Relaxed surfaces of Ti10Li5B24 (P6/mmm)

Miller indices refer to the conventional cell with roughly a = 6.0 Å, c = 24.4 Å. A slab's termination, or an adsorbate's site, needn't be the most stable one. Unless it was free, the lattice is the bulk crystal's, which may come from another functional.

A (0001) slab (96 B, 20 Li and 40 Ti atoms), relaxed in r2SCAN:
156
Lattice="6.0504 0 0 0 10.4796 0 0 0 39.1209" pbc="T T F"
Li 0 7.441 7.438
Li 3.025 8.278 7.438
Li 1.513 2.62 10.113
Li 4.538 2.62 10.113
Li 0 5.28 10.094
Li 3.025 5.295 10.065
Li 1.513 7.86 10.085
Li 4.538 7.86 10.085
Li 0 10.424 10.065
Li 3.025 10.439 10.094
B 1.512 0.868 11.521
B 4.539 0.868 11.521
B 0 1.741 11.515
B 3.025 1.743 11.517
B 0 3.497 11.517
B 3.025 3.498 11.515
B 1.513 4.372 11.521
B 4.537 4.372 11.521
B 1.514 6.117 11.543
B 4.537 6.117 11.543
B 1.512 9.602 11.543
B 4.539 9.602 11.543
B 0 6.991 11.55
B 3.025 6.99 11.553
B 0 8.729 11.553
B 3.025 8.728 11.55
Ti 0 0.002 13.12
Ti 3.025 0.002 13.118
Ti 1.513 2.62 13.109
Ti 4.538 2.62 13.109
Ti 0 5.238 13.118
Ti 3.025 5.238 13.12
Ti 1.513 7.86 13.132
Ti 4.538 7.86 13.132
B 1.513 0.874 14.727
B 4.538 0.874 14.727
B 0 1.747 14.725
B 3.025 1.747 14.725
B 0 3.493 14.725
B 3.025 3.493 14.725
B 1.513 4.366 14.727
B 4.538 4.366 14.727
B 1.513 6.112 14.73
B 4.538 6.112 14.73
B 0 6.986 14.731
B 3.025 6.986 14.731
B 0 8.733 14.731
B 3.025 8.733 14.731
B 1.513 9.607 14.73
B 4.538 9.607 14.73
Ti 0 0.001 16.336
Ti 3.025 0.001 16.336
Ti 1.513 2.62 16.335
Ti 4.538 2.62 16.335
Ti 0 5.239 16.336
Ti 3.025 5.239 16.336
Ti 1.513 7.86 16.338
Ti 4.538 7.86 16.338
B 1.513 0.874 17.949
B 4.538 0.874 17.949
B 0 1.747 17.949
B 3.025 1.747 17.949
B 0 3.493 17.949
B 3.025 3.493 17.949
B 1.513 4.366 17.949
B 4.538 4.366 17.949
B 1.513 6.113 17.95
B 4.538 6.113 17.95
B 1.513 9.607 17.95
B 4.538 9.607 17.95
B 0 6.986 17.95
B 3.025 6.986 17.95
B 0 8.734 17.95
B 3.025 8.734 17.95
Ti 0 0 19.56
Ti 3.025 0 19.56
Ti 1.513 2.62 19.56
Ti 4.538 2.62 19.56
Ti 0 5.24 19.56
Ti 3.025 5.24 19.56
Ti 1.513 7.86 19.561
Ti 4.538 7.86 19.561
B 1.513 0.873 21.171
B 4.538 0.873 21.171
B 0 1.746 21.171
B 3.025 1.746 21.171
B 0 3.494 21.171
B 3.025 3.494 21.171
B 1.513 4.367 21.171
B 4.538 4.367 21.171
B 1.513 6.114 21.172
B 4.538 6.114 21.172
B 0 6.987 21.172
B 3.025 6.987 21.172
B 0 8.732 21.172
B 3.025 8.732 21.172
B 1.513 9.606 21.172
B 4.538 9.606 21.172
Ti 1.513 2.62 22.783
Ti 4.538 2.62 22.783
Ti 0 5.241 22.785
Ti 3.025 5.241 22.784
Ti 1.513 7.86 22.786
Ti 4.538 7.86 22.786
Ti 0 10.478 22.784
Ti 3.025 10.479 22.785
B 1.513 0.873 24.391
B 4.538 0.873 24.391
B 0 1.746 24.39
B 3.025 1.746 24.39
B 0 3.493 24.39
B 3.025 3.493 24.39
B 1.513 4.367 24.391
B 4.538 4.367 24.391
B 1.513 6.114 24.394
B 4.538 6.114 24.394
B 0 6.986 24.396
B 3.025 6.986 24.396
B 0 8.733 24.396
B 3.025 8.733 24.396
B 1.513 9.605 24.394
B 4.538 9.605 24.394
Ti 1.513 2.62 25.989
Ti 4.538 2.62 25.989
Ti 0 5.242 26.003
Ti 3.025 5.242 26.001
Ti 1.513 7.86 26.012
Ti 4.538 7.86 26.012
Ti 0 10.478 26.001
Ti 3.025 10.478 26.003
B 1.512 0.878 27.578
B 4.539 0.878 27.578
B 0 1.751 27.568
B 3.025 1.751 27.571
B 0 3.489 27.571
B 3.025 3.489 27.568
B 1.514 4.362 27.578
B 4.537 4.362 27.578
B 1.513 6.107 27.6
B 4.537 6.107 27.6
B 0 6.983 27.604
B 3.025 6.981 27.606
B 0 8.738 27.606
B 3.025 8.737 27.604
B 1.512 9.612 27.6
B 4.539 9.612 27.6
Li 3.025 0.04 29.027
Li 1.513 2.62 29.036
Li 4.538 2.62 29.036
Li 0 5.2 29.027
Li 1.513 7.86 29.008
Li 4.538 7.86 29.008
Li 0 0.055 29.056
Li 3.025 5.185 29.056
Li 3.025 2.201 31.683
Li 0 3.039 31.683

A (10-13) slab (144 B, 30 Li and 60 Ti atoms), relaxed in r2SCAN with the first 103 atoms held:
234
Lattice="6.0504 0 0 3.0252 29.0427 0 0 0 28.7813" pbc="T T F"
B 4.538 19.653 11.683
B 7.563 19.653 11.683
B 3.025 2.018 11.756
B 6.05 2.018 11.758
Li 1.513 3.713 11.808
Li 4.538 3.713 11.808
B 3.025 11.897 11.886
B 6.05 11.899 11.884
Ti 1.513 13.701 12.005
Ti 4.538 13.701 12.005
B 3.025 15.527 12.143
B 6.05 15.527 12.143
B 4.538 26.96 12.232
B 7.563 26.96 12.232
Ti 3.025 28.783 12.366
Ti 6.05 28.787 12.369
B 1.51 1.546 12.492
B 4.54 1.546 12.492
Li 3.025 9.671 12.527
Li 6.05 6.486 12.554
Li 6.05 9.731 12.566
B 1.515 11.425 12.619
B 4.536 11.425 12.619
B 3.025 22.834 12.692
B 6.05 22.834 12.692
Ti 4.538 24.661 12.829
Ti 7.563 24.661 12.829
B 3.025 26.487 12.966
B 6.05 26.487 12.966
B 4.538 18.708 13.152
B 7.563 18.708 13.152
Ti 3.025 20.535 13.289
Ti 6.05 20.535 13.289
B 4.538 22.361 13.426
B 7.563 22.361 13.426
B 3.025 14.582 13.612
B 6.05 14.582 13.611
Ti 4.538 16.408 13.748
Ti 7.563 16.408 13.748
B 3.025 18.235 13.886
B 6.05 18.235 13.886
B 1.51 0.602 13.958
B 4.54 0.602 13.958
Li 3.025 2.295 14.011
Li 3.025 5.541 14.023
Li 6.05 2.356 14.05
B 1.515 10.481 14.086
B 4.536 10.481 14.086
Ti 3.025 12.287 14.211
Ti 6.05 12.283 14.208
B 1.513 14.109 14.346
B 4.538 14.109 14.346
B 3.025 25.542 14.435
B 6.05 25.542 14.435
Ti 4.538 27.369 14.572
Ti 7.563 27.369 14.572
B 3.025 0.128 14.693
B 6.05 0.13 14.691
Li 1.513 8.313 14.769
Li 4.538 8.313 14.769
B 3.025 10.009 14.819
B 6.05 10.008 14.822
B 4.538 21.416 14.895
B 7.563 21.416 14.895
Ti 3.025 23.243 15.032
Ti 6.05 23.243 15.032
B 4.538 25.069 15.169
B 7.563 25.069 15.169
B 3.025 17.29 15.354
B 6.05 17.29 15.354
Ti 4.538 19.117 15.492
Ti 7.563 19.117 15.492
B 3.025 20.943 15.629
B 6.05 20.943 15.629
B 1.513 13.164 15.814
B 4.538 13.164 15.814
Ti 3.025 14.99 15.951
Ti 6.05 14.99 15.951
B 4.538 16.817 16.089
B 7.563 16.817 16.089
Li 1.513 0.877 16.214
Li 4.538 0.877 16.214
B 3.025 28.225 16.162
B 6.05 28.224 16.164
B 3.025 9.063 16.29
B 6.05 9.061 16.292
Ti 1.513 10.865 16.411
Ti 4.538 10.865 16.411
B 3.025 12.691 16.549
B 6.05 12.691 16.549
B 4.538 24.124 16.638
B 7.563 24.124 16.638
Ti 6.05 25.947 16.772
Ti 3.025 25.951 16.775
Li 6.05 6.835 16.933
B 4.54 27.752 16.898
B 7.561 27.752 16.898
Li 3.025 3.65 16.96
Li 3.025 6.895 16.972
B 1.51 8.589 17.025
B 4.54 8.589 17.025
B 3.025 19.998 17.098
B 6.05 19.998 17.098
B 3.025 4.737 7.518
Li 1.524 6.411 7.494
Li 4.526 6.411 7.494
B 6.05 4.753 7.557
B 1.512 0.764 7.905
B 4.538 0.764 7.905
B 1.515 4.249 7.874
B 4.536 4.249 7.874
Ti 3.025 2.444 7.983
Ti 6.05 2.443 7.979
Li 3.025 12.81 8.18
Li 6.05 12.786 8.186
B 3.025 0.212 8.448
B 6.05 0.212 8.446
B 3.025 25.732 8.357
B 6.05 25.732 8.357
Ti 4.538 27.412 8.461
Ti 7.563 27.412 8.461
B 4.538 21.635 8.827
B 7.563 21.635 8.827
Ti 3.025 23.322 8.924
Ti 6.05 23.322 8.924
B 4.538 25.169 8.904
B 7.563 25.169 8.904
B 3.025 17.52 9.292
B 6.05 17.52 9.292
Ti 4.538 19.218 9.389
Ti 7.563 19.218 9.389
B 3.025 21.065 9.372
B 6.05 21.065 9.372
B 1.51 3.319 9.484
B 4.54 3.319 9.484
Li 3.025 5.054 9.645
Li 6.05 5.117 9.721
B 1.513 13.391 9.715
B 4.537 13.391 9.715
Li 6.05 8.132 9.902
Ti 3.025 15.143 9.871
Ti 6.05 15.141 9.868
B 4.538 16.967 9.855
B 7.563 16.967 9.855
B 3.025 28.319 9.993
B 6.05 28.32 9.994
Ti 1.513 1.091 10.2
Ti 4.538 1.091 10.2
B 3.025 2.9 10.249
B 6.05 2.906 10.253
Li 1.517 11.166 10.352
Li 4.534 11.166 10.352
B 3.025 12.866 10.394
B 6.05 12.87 10.396
B 4.538 24.229 10.46
B 7.563 24.229 10.46
Ti 3.025 26.051 10.662
Ti 6.05 26.051 10.662
B 4.538 27.869 10.745
B 7.563 27.869 10.745
B 3.025 20.12 10.927
B 6.05 20.12 10.927
Ti 4.538 21.943 11.117
Ti 7.563 21.943 11.117
B 3.025 23.762 11.207
B 6.05 23.762 11.207
Li 3.025 7.137 11.38
B 4.538 16.018 11.403
B 7.563 16.018 11.403
Ti 3.025 17.828 11.578
Ti 6.05 17.827 11.578
Li 6.05 4.732 15.307
Ti 4.538 21.817 17.202
Ti 7.563 21.817 17.202
B 3.025 23.641 17.392
B 6.05 23.64 17.391
B 4.538 15.888 17.574
B 7.563 15.888 17.574
Ti 3.025 17.704 17.664
Ti 6.05 17.704 17.664
B 4.538 19.53 17.853
B 7.563 19.53 17.853
B 3.025 11.775 18.031
B 6.05 11.775 18.031
Ti 1.513 13.595 18.121
Ti 4.538 13.595 18.121
B 3.025 15.418 18.321
B 6.05 15.418 18.321
B 4.538 26.73 18.396
B 7.562 26.73 18.396
Li 6.05 28.407 18.449
B 1.511 7.683 18.526
B 4.539 7.683 18.526
Li 3.025 28.399 18.45
Ti 3.025 9.489 18.584
Ti 6.05 9.49 18.585
B 1.513 11.323 18.778
B 4.538 11.323 18.778
B 3.025 22.679 18.935
B 6.05 22.678 18.934
Ti 4.538 24.524 18.961
Ti 7.563 24.524 18.961
B 3.025 26.161 19.002
B 6.05 26.16 19.002
Li 1.491 5.454 19.054
Li 4.559 5.454 19.054
B 3.025 7.224 19.274
B 6.05 7.227 19.273
B 4.538 18.583 19.411
B 7.563 18.583 19.411
Ti 3.025 20.426 19.394
Ti 6.05 20.426 19.395
B 4.538 22.112 19.484
B 7.563 22.112 19.484
B 3.025 14.482 19.878
B 6.05 14.483 19.878
Ti 4.538 16.324 19.857
Ti 7.563 16.324 19.857
B 3.025 18.01 19.953
B 6.05 18.01 19.953
B 1.512 10.4 20.326
B 4.538 10.4 20.326
Ti 3.025 12.236 20.316
Ti 6.05 12.236 20.316
B 1.513 13.915 20.422
B 4.538 13.915 20.422
B 3.025 6.229 20.836
B 6.05 6.237 20.838
Ti 1.513 8.212 20.795
Ti 4.537 8.212 20.795
B 3.025 9.86 20.877
B 6.05 9.861 20.878
B 1.512 5.942 21.197
B 4.538 5.942 21.197

A (0001) slab (48 B, 10 Li and 20 Ti atoms), relaxed in r2SCAN with the first 48 atoms held:
78
Lattice="6.0504 0 0 -3.0252 5.2398 0 0 0 36.4577" pbc="T T F"
B 1.513 0.873 12.067
B 4.538 0.873 12.067
B 0 1.747 12.067
B 3.025 1.747 12.066
B 0 3.493 12.066
B 3.025 3.493 12.067
B -1.513 4.366 12.067
B 1.513 4.366 12.067
Ti 0 0 13.676
Ti 3.025 0 13.676
Ti -1.513 2.62 13.676
Ti 1.513 2.62 13.676
B 1.513 0.873 15.287
B 4.538 0.873 15.287
B 0 1.747 15.287
B 3.025 1.747 15.287
B 0 3.493 15.287
B 3.025 3.493 15.287
B -1.513 4.366 15.287
B 1.513 4.366 15.287
Ti 0 0 16.897
Ti 3.025 0 16.897
Ti -1.513 2.62 16.897
Ti 1.513 2.62 16.897
B 1.513 0.873 18.508
B 4.538 0.873 18.508
B 0 1.747 18.508
B 3.025 1.747 18.508
B 0 3.493 18.508
B 3.025 3.493 18.508
B -1.513 4.366 18.508
B 1.513 4.366 18.508
Ti 0 0 20.118
Ti 3.025 0 20.119
Ti -1.513 2.62 20.119
Ti 1.513 2.62 20.119
B 1.513 0.873 21.728
B 4.538 0.873 21.728
B 0 1.747 21.728
B 3.025 1.747 21.728
B 0 3.493 21.728
B 3.025 3.493 21.728
B -1.513 4.366 21.728
B 1.513 4.366 21.728
Ti 0 0 23.334
Ti 3.025 0 23.338
Ti -1.513 2.62 23.338
Ti 1.513 2.62 23.338
Li 0 0 7.453
Li 3.025 0 7.454
Li -1.513 2.62 7.454
Li 1.513 2.62 7.454
B 1.513 0.873 8.87
B 4.538 0.873 8.87
B 0 1.747 8.87
B 3.025 1.747 8.87
B 0 3.493 8.87
B 3.025 3.493 8.87
B -1.513 4.366 8.87
B 1.513 4.366 8.87
Ti 0 0 10.451
Ti 3.025 0 10.451
Ti -1.513 2.62 10.451
Ti 1.513 2.62 10.451
B 1.511 0.872 24.925
B 4.54 0.872 24.925
B 0 1.744 24.925
B 3.025 1.747 24.924
B 0 3.493 24.924
B 3.025 3.495 24.925
B -1.515 4.368 24.925
B 1.515 4.368 24.925
Li 3.025 0 26.389
Li -1.513 2.62 26.389
Li 1.513 2.62 26.389
Li 0 0 26.454
Li 3.025 1.747 29.07
Li 0 3.493 29.07

A (11-21) slab (192 B, 40 Li and 80 Ti atoms), relaxed in r2SCAN with the first 120 atoms held:
312
Lattice="10.4796 0 0 5.2398 24.6076 0 0 0 27.5464" pbc="T T F"
Li 3.493 11.374 11.517
Li 6.986 11.374 11.517
Ti 7.86 23.678 11.517
Ti 13.099 23.678 11.517
B 0.873 0.668 11.715
B 4.366 0.668 11.715
B 6.113 0.668 11.715
B 9.606 0.668 11.715
Li 10.48 14.017 11.845
Ti 2.62 2.267 11.913
Ti 7.86 2.267 11.913
Li 5.24 14.088 11.853
B 3.493 15.531 12.032
B 6.986 15.531 12.032
B 8.735 15.53 12.032
B 12.224 15.53 12.032
B 0.873 3.864 12.111
B 4.366 3.864 12.111
B 6.113 3.864 12.111
B 9.606 3.864 12.111
Ti 5.24 17.1 12.226
Ti 10.48 17.104 12.227
Ti 2.62 5.462 12.309
Ti 7.86 5.462 12.309
B 6.986 18.698 12.424
B 8.733 18.698 12.424
B 12.226 18.698 12.424
B 13.973 18.698 12.424
B 4.368 7.031 12.506
B 6.112 7.031 12.506
B 9.608 7.032 12.501
B 11.352 7.032 12.501
Ti 5.24 20.295 12.622
Ti 10.48 20.295 12.622
Li 2.62 8.474 12.682
Li 7.86 8.474 12.682
B 6.986 21.894 12.82
B 8.733 21.894 12.82
B 12.226 21.894 12.82
B 13.973 21.894 12.82
Ti 5.24 23.492 13.018
Ti 10.48 23.492 13.018
B 1.747 0.482 13.216
B 3.493 0.482 13.216
B 6.986 0.482 13.216
B 8.733 0.482 13.216
Ti 5.24 2.081 13.414
Ti 10.48 2.081 13.414
Li 7.86 13.902 13.354
Li 13.099 13.902 13.354
B 4.368 15.344 13.535
B 6.112 15.344 13.535
B 9.608 15.345 13.531
B 11.352 15.345 13.531
B 1.747 3.678 13.612
B 3.493 3.678 13.612
B 6.986 3.678 13.612
B 8.733 3.678 13.612
Ti 7.86 16.914 13.728
Ti 13.099 16.914 13.728
Ti 5.24 5.272 13.81
Ti 10.48 5.277 13.81
B 4.366 18.512 13.926
B 6.113 18.512 13.926
B 9.606 18.512 13.925
B 11.353 18.512 13.925
B 1.747 6.845 14.004
B 3.496 6.846 14.004
B 6.984 6.846 14.004
B 8.733 6.845 14.004
Ti 7.86 20.109 14.123
Ti 13.099 20.109 14.123
Li 10.48 8.288 14.183
Li 5.24 8.359 14.192
B 6.113 21.708 14.321
B 9.606 21.708 14.321
B 11.353 21.708 14.321
B 14.846 21.708 14.321
Li 8.733 11.002 14.519
Li 12.226 11.002 14.519
Ti 7.86 23.306 14.519
Ti 13.099 23.306 14.519
B 0.873 0.296 14.717
B 4.366 0.296 14.717
B 6.113 0.296 14.717
B 9.606 0.296 14.717
Li 5.24 13.645 14.847
Ti 2.62 1.895 14.915
Ti 7.86 1.895 14.915
Li 10.48 13.716 14.856
B 3.496 15.159 15.034
B 6.984 15.159 15.034
B 8.733 15.159 15.034
B 12.226 15.159 15.034
B 0.873 3.492 15.113
B 4.366 3.492 15.113
B 6.113 3.492 15.113
B 9.606 3.492 15.113
Ti 5.24 16.732 15.229
Ti 10.48 16.728 15.229
Ti 2.62 5.091 15.311
Ti 7.86 5.091 15.311
B 6.986 18.326 15.427
B 8.733 18.326 15.427
B 12.226 18.326 15.427
B 13.973 18.326 15.427
B 4.368 6.66 15.503
B 6.112 6.66 15.503
B 9.608 6.659 15.508
B 11.352 6.659 15.508
Ti 5.24 19.923 15.624
Ti 10.48 19.923 15.624
Li 2.62 8.102 15.684
Li 7.86 8.102 15.684
B 6.986 21.522 15.823
B 8.733 21.522 15.823
B 12.226 21.522 15.823
B 13.973 21.522 15.823
Ti 5.24 23.12 16.02
Ti 10.48 23.12 16.02
Li 7.879 14.87 7.152
Li 13.08 14.87 7.152
B 4.461 16.099 7.62
B 6.019 16.099 7.62
B 9.698 16.135 7.611
B 11.261 16.135 7.611
Ti 7.862 17.804 7.728
Ti 13.097 17.804 7.728
B 4.392 19.291 7.947
B 6.088 19.291 7.947
B 9.631 19.292 7.948
B 11.328 19.292 7.948
Ti 7.859 20.893 8.105
Ti 13.1 20.893 8.105
B 6.082 22.46 8.341
B 9.638 22.459 8.34
B 11.322 22.459 8.34
B 14.877 22.46 8.341
Ti 7.86 24.058 8.503
Ti 13.099 24.058 8.503
B 0.841 1.042 8.74
B 4.398 1.042 8.739
B 6.081 1.042 8.739
B 9.638 1.042 8.74
Ti 2.62 2.623 8.894
Ti 7.86 2.623 8.894
Li 5.24 14.417 8.894
Li 10.48 14.455 8.879
B 3.48 15.942 8.977
B 7 15.942 8.977
B 8.724 15.954 8.978
B 12.235 15.954 8.978
B 4.392 4.219 9.132
B 6.087 4.219 9.132
B 9.633 4.22 9.133
B 11.326 4.22 9.133
Ti 5.24 17.536 9.249
Ti 2.617 5.724 9.288
Ti 7.863 5.724 9.288
Ti 10.48 17.536 9.256
Li 9.032 11.595 9.423
Li 11.927 11.595 9.423
B 6.989 19.112 9.412
B 8.73 19.114 9.413
B 12.229 19.114 9.413
B 13.97 19.112 9.412
Li 2.668 8.699 9.495
Li 7.811 8.699 9.495
B 4.458 7.342 9.584
B 6.022 7.342 9.584
B 9.696 7.408 9.596
B 11.264 7.408 9.596
Ti 5.24 20.693 9.601
Ti 10.48 20.694 9.602
B 6.99 22.284 9.793
B 8.729 22.284 9.793
B 12.23 22.284 9.793
B 13.969 22.284 9.793
Ti 5.24 23.873 9.992
Ti 10.48 23.873 9.992
B 1.75 0.854 10.19
B 3.49 0.854 10.19
B 6.989 0.854 10.19
B 8.73 0.854 10.19
Li 7.866 14.3 10.315
Li 13.093 14.3 10.315
Ti 5.24 2.448 10.393
Ti 10.48 2.448 10.392
B 4.374 15.74 10.519
B 6.106 15.74 10.519
B 9.614 15.745 10.522
B 11.345 15.745 10.522
B 1.749 4.032 10.594
B 3.489 4.03 10.593
B 6.99 4.03 10.593
B 8.731 4.032 10.594
Ti 7.859 17.304 10.71
Ti 13.1 17.304 10.71
Ti 5.24 5.595 10.838
Ti 10.48 5.611 10.826
B 4.362 18.907 10.926
B 6.117 18.907 10.926
B 9.601 18.908 10.927
B 11.358 18.908 10.927
B 1.76 7.201 10.957
B 3.484 7.193 10.957
B 6.996 7.193 10.957
B 8.719 7.201 10.957
Ti 7.859 20.495 11.137
Ti 13.1 20.495 11.137
Li 5.24 8.665 11.201
Li 10.48 8.764 11.24
B 6.117 22.089 11.313
B 9.603 22.089 11.313
B 11.357 22.089 11.313
B 14.842 22.089 11.313
B 1.743 0.102 16.225
B 3.497 0.102 16.225
B 6.983 0.102 16.225
B 8.737 0.102 16.225
Li 7.866 13.532 16.298
Li 13.093 13.532 16.298
Ti 5.24 1.695 16.401
Ti 10.48 1.696 16.401
B 1.742 3.284 16.612
B 3.497 3.284 16.611
B 6.983 3.284 16.611
B 8.737 3.284 16.612
B 4.379 14.987 16.581
B 6.1 14.987 16.581
B 9.62 14.988 16.58
B 11.34 14.988 16.58
Ti 7.859 16.584 16.705
Ti 13.1 16.584 16.705
Ti 5.24 4.886 16.827
Ti 10.48 4.888 16.829
Li 3.701 10.747 16.925
Li 6.778 10.747 16.925
B 4.37 18.158 16.944
B 6.11 18.158 16.944
B 9.609 18.157 16.943
B 11.35 18.157 16.943
B 3.488 6.448 17.019
B 6.992 6.448 17.019
B 1.753 6.455 17.021
B 8.727 6.455 17.021
Ti 7.86 19.741 17.146
Ti 13.099 19.741 17.146
Li 5.24 7.903 17.227
Li 10.48 7.922 17.197
B 6.11 21.335 17.348
B 9.609 21.336 17.348
B 11.35 21.336 17.348
B 14.849 21.335 17.348
Ti 7.86 22.925 17.546
Ti 13.1 22.925 17.546
B 6.109 24.514 17.745
B 9.61 24.514 17.744
B 11.349 24.514 17.744
B 14.85 24.514 17.745
Ti 2.619 1.498 17.936
Ti 7.86 1.498 17.936
B 3.399 14.807 17.948
B 7.081 14.807 17.948
B 8.645 14.812 17.946
B 12.314 14.812 17.946
Li 10.48 13.45 18.031
B 0.87 3.079 18.125
B 4.37 3.078 18.124
B 6.11 3.078 18.124
B 9.61 3.079 18.125
Li 5.24 13.484 18.083
Ti 5.24 16.466 18.247
Ti 2.619 4.656 18.287
Ti 7.861 4.656 18.287
Ti 10.48 16.465 18.251
B 7.013 17.968 18.405
B 8.707 17.969 18.404
B 12.252 17.969 18.404
B 13.946 17.968 18.405
B 4.378 6.239 18.562
B 6.101 6.239 18.562
B 9.619 6.264 18.565
B 11.341 6.264 18.565
Ti 5.24 19.566 18.642
Ti 10.48 19.567 18.643
Li 2.639 7.73 18.655
Li 7.84 7.73 18.655
B 7.018 21.148 18.798
B 8.701 21.148 18.798
B 12.258 21.148 18.798
B 13.941 21.148 18.798
Ti 5.24 22.74 19.035
Ti 10.48 22.74 19.034
B 7.018 24.339 19.197
B 8.702 24.339 19.197
B 12.257 24.339 19.197
B 13.941 24.339 19.197
Ti 5.24 1.299 19.432
Ti 10.48 1.299 19.432
B 1.772 2.902 19.59
B 3.469 2.9 19.59
B 7.011 2.9 19.59
B 8.708 2.902 19.59
Ti 5.24 4.382 19.81
Ti 10.48 4.38 19.81
B 1.84 6.079 19.929
B 3.401 6.072 19.926
B 7.079 6.072 19.926
B 8.64 6.079 19.929
Li 5.24 7.302 20.398
Li 10.48 7.254 20.444
